Relaxed structures: InAs0.6875P0.3125/Cd0.875Mg0.125S0.8125Se0.1875 on InP(110)

Each layer is strained to the substrate's lattice, and an alloy is one quasirandom cell.

A superlattice of the two layers (As22Cd28In32Mg4P10S26Se6), relaxed in r2SCAN:
128
Lattice="8.3226 0 0 0 11.77 0 0 0 33.9695" pbc="T T T"
As 6.222 4.389 0.985
In 4.197 0.068 1.128
As 2.104 4.457 1.06
In 8.298 5.917 1.143
As 2.095 10.349 1.087
P 6.228 10.363 1.124
In 8.288 0.024 1.211
In 4.191 5.975 1.166
As 8.311 7.48 3.241
As 4.175 1.551 3.264
As 8.313 1.55 3.325
In 2.087 3.086 3.271
In 6.24 3.12 3.255
As 4.176 7.479 3.306
In 2.084 9.012 3.322
In 6.241 9.051 3.301
In 4.165 0.06 5.417
In 8.318 6.044 5.422
In 8.321 0.091 5.506
As 2.083 4.508 5.465
As 6.243 4.505 5.461
In 4.169 6.055 5.509
P 2.076 10.394 5.461
P 6.249 10.393 5.472
As 4.165 1.527 7.581
P 8.317 1.529 7.609
In 2.038 3.019 7.613
In 6.283 3.026 7.606
P 4.172 7.495 7.605
As 8.316 7.488 7.591
In 2.122 8.969 7.572
In 6.205 9.002 7.615
In 8.283 0.12 9.723
In 4.16 6.071 9.716
In 4.2 0.1 9.762
As 2.088 4.503 9.767
As 6.236 4.505 9.766
In 0.002 6.04 9.762
As 2.077 10.386 9.771
P 6.244 10.393 9.759
As 4.168 1.519 11.949
As 8.314 1.522 11.935
In 2.085 3.06 11.949
As 4.172 7.482 11.931
As 8.311 7.487 11.935
In 6.243 9.053 11.935
In 6.237 3.077 11.96
In 2.079 9.013 12
In 4.163 0.081 14.131
In 8.319 0.107 14.145
As 2.085 4.512 14.125
As 6.236 4.51 14.14
In 8.318 6.047 14.105
In 4.164 6.072 14.138
P 2.075 10.407 14.136
P 6.245 10.402 14.11
In 2.049 2.962 16.225
In 6.272 2.956 16.23
In 2.111 8.89 16.174
In 6.21 8.891 16.159
P 0 1.502 16.262
As 4.16 1.474 16.33
P 4.161 7.437 16.266
As 8.321 7.41 16.31
Cd 0.001 11.729 18.249
Cd 4.158 5.875 18.256
S 6.25 10.207 18.346
S 2.09 4.326 18.377
S 6.23 4.328 18.374
Cd 0 5.826 18.368
S 2.069 10.208 18.351
Cd 4.157 11.685 18.399
S 0.011 1.333 20.396
Cd 6.22 2.74 20.383
Cd 2.098 2.786 20.426
S 4.153 7.258 20.414
Cd 2.089 8.735 20.441
Cd 6.231 8.715 20.433
S 4.146 1.286 20.54
S 0.005 7.281 20.466
Se 6.215 4.243 22.547
S 2.107 4.289 22.479
Cd 0.04 5.749 22.48
Cd 4.121 5.835 22.505
S 6.158 10.246 22.477
S 2.16 10.267 22.484
Cd 8.313 11.614 22.455
Mg 4.167 11.682 22.551
S 4.21 1.335 24.562
Se 8.276 1.391 24.593
Cd 2.15 2.852 24.578
Se 0.004 7.278 24.615
S 4.153 7.262 24.608
Cd 2.14 8.807 24.567
Cd 6.178 8.795 24.569
Mg 6.158 2.81 24.652
S 6.212 4.244 26.625
S 2.105 4.283 26.684
Cd 8.31 5.702 26.73
Cd 4.168 5.78 26.682
S 2.106 10.203 26.681
S 6.222 10.184 26.7
Cd 0.001 11.609 26.715
Cd 4.166 11.683 26.681
Cd 6.224 2.748 28.678
Cd 2.103 2.791 28.744
Cd 2.092 8.723 28.743
S 0.013 1.336 28.765
S 4.151 1.287 28.818
S 4.159 7.246 28.759
S 0.004 7.26 28.752
Cd 6.232 8.714 28.779
S 2.112 4.289 30.797
Se 6.219 4.252 30.837
Cd 0.05 5.748 30.791
S 2.162 10.246 30.787
S 6.158 10.237 30.821
Cd 8.318 11.579 30.803
Mg 4.164 11.657 30.823
Cd 4.121 5.835 30.866
S 4.202 1.324 32.852
Se 8.291 1.409 32.924
Mg 6.151 2.801 32.913
Cd 2.168 2.916 32.945
Se 8.313 7.348 32.887
Cd 2.153 8.869 32.937
S 4.177 7.312 32.951
Cd 6.177 8.924 33.024
